Relaxed structures from a DFT study of these cases:
- Ti on Al's site in NiAl (Pm-3m)
- Ti on Ni's site in NiAl (Pm-3m)

They can include metastable forms and reference structures, such as a clean host or a free molecule. Learned potentials proposed many of the starting structures, and made any amorphous part.

A periodic cell (Al108Ni107Ti, net moment 1.5 μB), relaxed in r2SCAN:
216
Lattice="8.5921 8.5921 8.5921 -8.5921 8.5921 -8.5921 -8.5921 -8.5921 8.5921" pbc="T T T"
Al -7.091 7.091 -7.091
Ni -8.592 5.704 -5.704
Ni -5.707 5.707 -5.707
Ni -5.704 8.592 -5.704
Al -10.026 4.287 -4.287
Al -7.158 4.287 -4.287
Al -4.296 4.296 -4.296
Al -7.157 7.157 -4.288
Al -4.287 7.158 -4.287
Al -4.287 10.026 -4.287
Ni -11.454 2.861 -2.861
Ni -8.592 2.86 -2.86
Ni -5.73 2.861 -2.861
Ni -2.885 2.885 -2.885
Ni -8.592 5.726 -2.863
Ni -5.731 5.731 -2.862
Ni -2.861 5.73 -2.861
Ni -5.726 8.592 -2.863
Ni -2.86 8.592 -2.86
Ni -2.861 11.454 -2.861
Al -1.501 1.501 -1.501
Al -12.88 1.435 -1.435
Al -10.025 1.429 -1.429
Al -7.159 1.429 -1.429
Al -4.305 1.435 -1.435
Al -10.023 4.296 -1.431
Al -7.161 4.296 -1.431
Al -4.305 4.305 -1.434
Al -1.435 4.305 -1.435
Al -7.163 7.163 -1.433
Al -4.296 7.161 -1.431
Al -1.429 7.159 -1.429
Al -4.296 10.023 -1.431
Al -1.429 10.025 -1.429
Al -1.435 12.88 -1.435
Ni -14.347 0 0
Ni -11.486 0 0
Ni -8.592 0 0
Ni -5.699 0 0
Ni -2.837 0 0
Ti 0 0 0
Ni 0 2.837 0
Ni -11.455 2.866 0
Ni -8.592 2.862 0
Ni -5.729 2.866 0
Ni -2.888 2.888 0
Ni -8.592 5.73 0
Ni -5.733 5.733 0
Ni -2.866 5.729 0
Ni 0 5.699 0
Ni -5.73 8.592 0
Ni -2.862 8.592 0
Ni 0 8.592 0
Ni -2.866 11.455 0
Ni 0 11.486 0
Ni 0 14.347 0
Al -12.88 -1.435 1.435
Al -10.025 -1.429 1.429
Al -7.159 -1.429 1.429
Al -4.305 -1.435 1.435
Al -12.88 1.435 1.435
Al -10.025 1.429 1.429
Al -7.159 1.429 1.429
Al -4.305 1.435 1.435
Al -10.023 4.296 1.431
Al -7.161 4.296 1.431
Al -4.305 4.305 1.434
Al -1.435 4.305 1.435
Al 1.435 4.305 1.435
Al -7.163 7.163 1.433
Al -4.296 7.161 1.431
Al -1.429 7.159 1.429
Al 1.429 7.159 1.429
Al -4.296 10.023 1.431
Al -1.429 10.025 1.429
Al 1.429 10.025 1.429
Al -1.435 12.88 1.435
Al 1.435 12.88 1.435
Al -1.501 -1.501 1.501
Al -1.501 1.501 1.501
Al 1.501 1.501 1.501
Ni 0 0 2.837
Ni -11.454 -2.861 2.861
Ni -8.592 -2.86 2.86
Ni -5.73 -2.861 2.861
Ni -2.885 -2.885 2.885
Ni -11.455 0 2.866
Ni -8.592 0 2.862
Ni -5.729 0 2.866
Ni -2.888 0 2.888
Ni -11.454 2.861 2.861
Ni -8.592 2.86 2.86
Ni -5.73 2.861 2.861
Ni -2.885 2.885 2.885
Ni 0 2.888 2.888
Ni 2.885 2.885 2.885
Ni -8.592 5.726 2.863
Ni -5.731 5.731 2.862
Ni -2.861 5.73 2.861
Ni 0 5.729 2.866
Ni 2.861 5.73 2.861
Ni -5.726 8.592 2.863
Ni -2.86 8.592 2.86
Ni 0 8.592 2.862
Ni 2.86 8.592 2.86
Ni -2.861 11.454 2.861
Ni 0 11.455 2.866
Ni 2.861 11.454 2.861
Al -10.026 -4.287 4.287
Al -7.158 -4.287 4.287
Al -4.296 -4.296 4.296
Al -10.023 -1.431 4.296
Al -7.161 -1.431 4.296
Al -4.305 -1.434 4.305
Al -1.435 -1.435 4.305
Al -10.023 1.431 4.296
Al -7.161 1.431 4.296
Al -4.305 1.434 4.305
Al -1.435 1.435 4.305
Al 1.435 1.435 4.305
Al -10.026 4.287 4.287
Al -7.158 4.287 4.287
Al -4.296 4.296 4.296
Al -1.434 4.305 4.305
Al 1.434 4.305 4.305
Al 4.296 4.296 4.296
Al -7.157 7.157 4.288
Al -4.287 7.158 4.287
Al -1.431 7.161 4.296
Al 1.431 7.161 4.296
Al 4.287 7.158 4.287
Al -4.287 10.026 4.287
Al -1.431 10.023 4.296
Al 1.431 10.023 4.296
Al 4.287 10.026 4.287
Ni -8.592 -5.704 5.704
Ni -5.707 -5.707 5.707
Ni -8.592 -2.863 5.726
Ni -5.731 -2.862 5.731
Ni -2.861 -2.861 5.73
Ni -8.592 0 5.73
Ni -5.733 0 5.733
Ni -2.866 0 5.729
Ni 0 0 5.699
Ni -8.592 2.863 5.726
Ni -5.731 2.862 5.731
Ni -2.861 2.861 5.73
Ni 0 2.866 5.729
Ni 2.861 2.861 5.73
Ni -8.592 5.704 5.704
Ni -5.707 5.707 5.707
Ni -2.862 5.731 5.731
Ni 0 5.733 5.733
Ni 2.862 5.731 5.731
Ni 5.707 5.707 5.707
Ni -5.704 8.592 5.704
Ni -2.863 8.592 5.726
Ni 0 8.592 5.73
Ni 2.863 8.592 5.726
Ni 5.704 8.592 5.704
Al -7.091 -7.091 7.091
Al -7.091 7.091 7.091
Al 7.091 7.091 7.091
Al -7.157 -4.288 7.157
Al -4.287 -4.287 7.158
Al -7.163 -1.433 7.163
Al -4.296 -1.431 7.161
Al -1.429 -1.429 7.159
Al -7.163 1.433 7.163
Al -4.296 1.431 7.161
Al -1.429 1.429 7.159
Al 1.429 1.429 7.159
Al -7.157 4.288 7.157
Al -4.287 4.287 7.158
Al -1.431 4.296 7.161
Al 1.431 4.296 7.161
Al 4.287 4.287 7.158
Al -4.288 7.157 7.157
Al -1.433 7.163 7.163
Al 1.433 7.163 7.163
Al 4.288 7.157 7.157
Ni -5.704 -5.704 8.592
Ni -5.726 -2.863 8.592
Ni -2.86 -2.86 8.592
Ni -5.73 0 8.592
Ni -2.862 0 8.592
Ni 0 0 8.592
Ni -5.726 2.863 8.592
Ni -2.86 2.86 8.592
Ni 0 2.862 8.592
Ni 2.86 2.86 8.592
Ni -5.704 5.704 8.592
Ni -2.863 5.726 8.592
Ni 0 5.73 8.592
Ni 2.863 5.726 8.592
Ni 5.704 5.704 8.592
Al -4.287 -4.287 10.026
Al -4.296 -1.431 10.023
Al -1.429 -1.429 10.025
Al -4.296 1.431 10.023
Al -1.429 1.429 10.025
Al 1.429 1.429 10.025
Al -4.287 4.287 10.026
Al -1.431 4.296 10.023
Al 1.431 4.296 10.023
Al 4.287 4.287 10.026
Ni -2.861 -2.861 11.454
Ni -2.866 0 11.455
Ni 0 0 11.486
Ni -2.861 2.861 11.454
Ni 0 2.866 11.455
Ni 2.861 2.861 11.454
Al -1.435 -1.435 12.88
Al -1.435 1.435 12.88
Al 1.435 1.435 12.88
Ni 0 0 14.347

A periodic cell (Al107Ni108Ti), relaxed in r2SCAN:
216
Lattice="8.5921 8.5921 8.5921 -8.5921 8.5921 -8.5921 -8.5921 -8.5921 8.5921" pbc="T T T"
Ni -5.726 8.591 -5.726
Al -10.025 4.294 -4.295
Al -4.295 4.294 -4.295
Al -7.16 7.16 -4.296
Al -4.291 7.155 -4.291
Al -4.296 10.024 -4.296
Ni -11.455 2.863 -2.865
Ni -8.593 2.865 -2.864
Ni -5.728 2.865 -2.864
Ni -2.865 2.863 -2.865
Ni -8.591 5.727 -2.863
Ni -5.729 5.727 -2.863
Ni -2.864 5.728 -2.864
Ni -5.723 8.587 -2.856
Ni -2.863 8.593 -2.863
Ni -2.863 11.455 -2.863
Al -12.888 1.432 -1.432
Al -10.022 1.432 -1.431
Al -7.16 1.432 -1.434
Al -4.298 1.432 -1.431
Al -1.432 1.432 -1.432
Al -10.022 4.297 -1.433
Al -7.16 4.296 -1.432
Al -4.298 4.297 -1.433
Al -1.437 4.301 -1.437
Al -7.16 7.161 -1.43
Al -4.295 7.159 -1.43
Al -1.433 7.162 -1.433
Al -4.297 10.024 -1.43
Al -1.432 10.024 -1.432
Al -1.433 12.886 -1.433
Ni -11.448 2.869 -0.005
Ni -8.588 2.865 -0.001
Ni -5.732 2.865 -0.001
Ni -2.872 2.869 -0.005
Ni -0.002 2.866 -0.002
Ni -8.593 5.728 -0.001
Ni -5.728 5.728 -0.001
Ni -2.865 5.729 0.001
Ni -0.005 5.736 -0.005
Ni -5.727 8.591 0.004
Ni -2.864 8.592 -0.001
Ni -0.001 8.596 -0.001
Ni -2.864 11.457 -0.001
Ni -0.001 11.452 -0.001
Ni -0.005 14.313 -0.005
Al -12.888 -1.432 1.432
Al -10.022 -1.431 1.432
Al -7.16 -1.434 1.432
Al -4.298 -1.431 1.432
Al -1.432 -1.432 1.432
Al -12.868 1.432 1.432
Al -10.023 1.432 1.432
Al -7.16 1.432 1.432
Al -4.297 1.432 1.432
Al -1.453 1.432 1.432
Ti 1.432 1.432 1.432
Al -10.022 4.295 1.432
Al -7.16 4.298 1.432
Al -4.298 4.295 1.432
Al -1.432 4.296 1.432
Al 1.432 4.317 1.432
Al -7.16 7.158 1.432
Al -4.296 7.16 1.432
Al -1.431 7.162 1.432
Al 1.432 7.161 1.432
Al -4.294 10.024 1.432
Al -1.434 10.024 1.432
Al 1.432 10.024 1.432
Al -1.431 12.886 1.432
Al 1.432 12.887 1.432
Al 1.432 15.732 1.432
Ni -11.455 -2.865 2.863
Ni -8.593 -2.864 2.865
Ni -5.728 -2.864 2.865
Ni -2.865 -2.865 2.863
Ni -11.448 -0.005 2.869
Ni -8.588 -0.001 2.865
Ni -5.732 -0.001 2.865
Ni -2.872 -0.005 2.869
Ni -0.002 -0.002 2.866
Ni -11.448 2.869 2.869
Ni -8.588 2.865 2.865
Ni -5.732 2.865 2.865
Ni -2.872 2.869 2.869
Ni -0.002 2.866 2.866
Ni 2.866 2.866 2.866
Ni -8.593 5.728 2.865
Ni -5.728 5.728 2.865
Ni -2.865 5.729 2.863
Ni -0.005 5.736 2.869
Ni 2.869 5.736 2.869
Ni -5.727 8.591 2.86
Ni -2.864 8.592 2.865
Ni -0.001 8.596 2.865
Ni 2.865 8.596 2.865
Ni -2.864 11.457 2.865
Ni -0.001 11.452 2.865
Ni 2.865 11.452 2.865
Ni -0.005 14.313 2.869
Ni 2.869 14.313 2.869
Al -10.025 -4.295 4.294
Al -4.295 -4.295 4.294
Al -10.022 -1.433 4.297
Al -7.16 -1.432 4.296
Al -4.298 -1.433 4.297
Al -1.437 -1.437 4.301
Al -10.022 1.432 4.295
Al -7.16 1.432 4.298
Al -4.298 1.432 4.295
Al -1.432 1.432 4.296
Al 1.432 1.432 4.317
Al -10.022 4.297 4.297
Al -7.16 4.296 4.296
Al -4.298 4.297 4.297
Al -1.437 4.301 4.301
Al 1.432 4.296 4.296
Al 4.301 4.301 4.301
Al -7.16 7.161 4.294
Al -4.295 7.159 4.294
Al -1.433 7.162 4.297
Al 1.432 7.162 4.295
Al 4.297 7.162 4.297
Al -4.297 10.024 4.294
Al -1.432 10.024 4.296
Al 1.432 10.024 4.298
Al 4.296 10.024 4.296
Al 1.432 12.886 4.295
Ni -8.591 -2.863 5.727
Ni -5.729 -2.863 5.727
Ni -2.864 -2.864 5.728
Ni -8.593 -0.001 5.728
Ni -5.728 -0.001 5.728
Ni -2.865 0.001 5.729
Ni -0.005 -0.005 5.736
Ni -8.593 2.865 5.728
Ni -5.728 2.865 5.728
Ni -2.865 2.863 5.729
Ni -0.005 2.869 5.736
Ni 2.869 2.869 5.736
Ni -8.591 5.727 5.727
Ni -5.729 5.727 5.727
Ni -2.864 5.728 5.728
Ni 0.001 5.729 5.729
Ni 2.863 5.729 5.729
Ni 5.728 5.728 5.728
Ni -5.723 8.587 5.72
Ni -2.863 8.593 5.727
Ni -0.001 8.592 5.728
Ni 2.865 8.592 5.728
Ni 5.727 8.593 5.727
Al -7.16 -4.296 7.16
Al -4.291 -4.291 7.155
Al -7.16 -1.43 7.161
Al -4.295 -1.43 7.159
Al -1.433 -1.433 7.162
Al -7.16 1.432 7.158
Al -4.296 1.432 7.16
Al -1.431 1.432 7.162
Al 1.432 1.432 7.161
Al -7.16 4.294 7.161
Al -4.295 4.294 7.159
Al -1.433 4.297 7.162
Al 1.432 4.295 7.162
Al 4.297 4.297 7.162
Al -7.16 7.16 7.16
Al -4.291 7.155 7.155
Al -1.43 7.159 7.159
Al 1.432 7.16 7.16
Al 4.294 7.159 7.159
Al 7.155 7.155 7.155
Ni -5.726 -5.726 8.591
Ni -5.723 -2.856 8.587
Ni -2.863 -2.863 8.593
Ni -5.727 0.004 8.591
Ni -2.864 -0.001 8.592
Ni -0.001 -0.001 8.596
Ni -5.727 2.86 8.591
Ni -2.864 2.865 8.592
Ni -0.001 2.865 8.596
Ni 2.865 2.865 8.596
Ni -5.723 5.72 8.587
Ni -2.863 5.727 8.593
Ni -0.001 5.728 8.592
Ni 2.865 5.728 8.592
Ni 5.727 5.727 8.593
Ni -5.726 8.591 8.591
Ni -2.856 8.587 8.587
Ni 0.004 8.591 8.591
Ni 2.86 8.591 8.591
Ni 5.72 8.587 8.587
Ni 8.591 8.591 8.591
Al -4.296 -4.296 10.024
Al -4.297 -1.43 10.024
Al -1.432 -1.432 10.024
Al -4.294 1.432 10.024
Al -1.434 1.432 10.024
Al 1.432 1.432 10.024
Al -4.297 4.294 10.024
Al -1.432 4.296 10.024
Al 1.432 4.298 10.024
Al 4.296 4.296 10.024
Ni -2.863 -2.863 11.455
Ni -2.864 -0.001 11.457
Ni -0.001 -0.001 11.452
Ni -2.864 2.865 11.457
Ni -0.001 2.865 11.452
Ni 2.865 2.865 11.452
Al -1.433 -1.433 12.886
Al -1.431 1.432 12.886
Al 1.432 1.432 12.887
Al 1.432 4.295 12.886
Ni -0.005 -0.005 14.313
Ni -0.005 2.869 14.313
Ni 2.869 2.869 14.313
Al 1.432 1.432 15.732
